Relaxed surfaces of CaNa2Cl4 (Pbam)

Miller indices refer to the conventional cell with roughly a = 7.2 Å, b = 12.1 Å, c = 4.0 Å. A slab's termination, or an adsorbate's site, needn't be the most stable one. Unless it was free, the lattice is the bulk crystal's, which may come from another functional.

A (010) slab (2 Ca, 8 Cl and 4 Na atoms), relaxed in r2SCAN with the first 4 atoms held:
14
Lattice="4.0225 0 0 0 7.0343 0 0 0 26.2256" pbc="T T F"
Na 2.011 6.476 12.281
Cl 0 4.473 12.59
Cl 0 0.956 13.636
Na 2.011 2.959 13.944
Cl 0 2.26 7.637
Na 2.011 0.696 8.215
Cl 2.011 5.341 9.49
Ca 0 3.527 10.015
Cl 2.011 1.825 10.742
Cl 2.011 5.342 15.483
Ca 0 0.01 16.211
Cl 2.011 1.823 16.736
Na 2.011 4.213 18.011
Cl 0 5.777 18.588

A (100) slab (4 Ca, 16 Cl and 8 Na atoms), relaxed in r2SCAN:
28
Lattice="4.0225 0 0 0 12.2516 0 0 0 29.1356" pbc="T T F"
Cl 2.011 4.997 7.7
Cl 0 8.699 8.391
Na 2.011 2.661 9.091
Ca 0 6.165 9.129
Na 2.011 9.527 9.971
Cl 0 3.688 10.467
Cl 2.011 0.406 10.718
Cl 2.011 6.699 11.018
Cl 0 9.717 11.967
Na 2.011 4.177 12.429
Ca 0 0.088 12.599
Na 2.011 8.352 13.43
Cl 0 2.583 13.708
Cl 2.011 11.871 14.418
Cl 2.011 5.745 14.718
Cl 0 8.709 15.428
Na 2.011 2.226 15.706
Ca 0 6.213 16.537
Na 2.011 10.302 16.707
Cl 0 3.592 17.168
Cl 2.011 0.573 18.117
Cl 2.011 6.532 18.418
Cl 0 9.814 18.669
Na 2.011 3.401 19.165
Ca 0 0.039 20.006
Na 2.011 8.786 20.045
Cl 0 2.573 20.744
Cl 2.011 11.123 21.436

A (110) slab (4 Ca, 16 Cl and 8 Na atoms), relaxed in r2SCAN with the first 10 atoms held:
28
Lattice="4.0225 0 0 0 14.1274 0 0 0 25.9666" pbc="T T F"
Cl 2.011 1.268 11.226
Na 2.011 10.414 11.388
Cl 2.011 7.453 11.731
Cl 0 12.342 12.027
Na 2.011 3.906 12.356
Na 2.011 13.607 13.61
Cl 0 5.171 13.94
Cl 2.011 10.06 14.236
Na 2.011 7.099 14.578
Cl 2.011 2.117 14.74
Cl 0 1.634 7.862
Na 2.011 9.882 7.943
Cl 2.011 7.061 8.047
Cl 2.011 12.512 8.709
Na 2.011 3.056 8.825
Cl 0 9.681 9.619
Ca 0 13.992 9.829
Ca 0 6.988 9.92
Cl 0 4.35 10.34
Cl 0 13.163 15.627
Ca 0 10.525 16.046
Ca 0 3.52 16.137
Cl 0 7.832 16.347
Na 2.011 0.329 17.142
Cl 2.011 5.001 17.258
Cl 2.011 10.452 17.92
Na 2.011 7.631 18.024
Cl 0 1.751 18.105

A (111) slab (8 Ca, 32 Cl and 16 Na atoms), relaxed in r2SCAN:
56
Lattice="8.1032 0 0 1.9968 12.7395 0 0 0 27.3996" pbc="T T F"
Cl 2.009 3.259 7.537
Cl 5.753 5.382 7.706
Cl 2.523 12.488 7.866
Na 3.35 10.009 8.34
Na 7.524 3.4 8.372
Cl 8.818 9.298 8.452
Ca 3.304 5.21 8.715
Ca 8.243 11.925 8.821
Cl 5.269 1.666 8.886
Na 6.724 7.519 9.112
Na 2.49 1.159 9.27
Cl 5.678 11.054 9.292
Cl 8.871 5.839 9.736
Cl 3.905 7.722 9.713
Cl 8.307 2.195 10.834
Na 1.522 8.523 11.107
Cl 3.704 4.229 11.178
Cl 8.699 11.548 11.426
Na 5.589 2.212 11.627
Cl 6.929 8.264 11.832
Ca 1.109 4.436 12.044
Ca 6.119 10.843 12.033
Cl 3.246 0.65 12.164
Na 4.623 6.754 12.437
Cl 3.605 9.999 12.669
Na 0.56 0.263 12.887
Cl 6.68 4.806 12.997
Cl 1.924 6.733 13.241
Cl 6.295 1.221 14.159
Cl 1.54 3.147 14.402
Na 7.659 7.691 14.513
Cl 6.611 10.695 14.73
Na 3.597 1.2 14.963
Cl 4.974 7.304 15.235
Ca 7.11 3.518 15.355
Ca 4.097 9.851 15.367
Cl 3.287 12.429 15.568
Na 2.631 5.742 15.773
Cl 1.518 9.145 15.974
Cl 4.515 3.725 16.222
Na 8.694 12.171 16.293
Cl 8.015 5.759 16.565
Cl 4.314 0.232 17.686
Cl 7.452 2.115 17.663
Na 5.729 6.795 18.13
Cl 4.538 9.639 18.108
Na 1.495 0.435 18.288
Cl 2.95 6.288 18.513
Ca 1.973 8.769 18.579
Ca 4.915 2.744 18.685
Cl 9.501 11.395 18.947
Na 8.798 4.553 19.028
Na 6.866 10.685 19.06
Cl 7.693 8.205 19.533
Cl 2.467 2.572 19.694
Cl 6.21 4.695 19.863
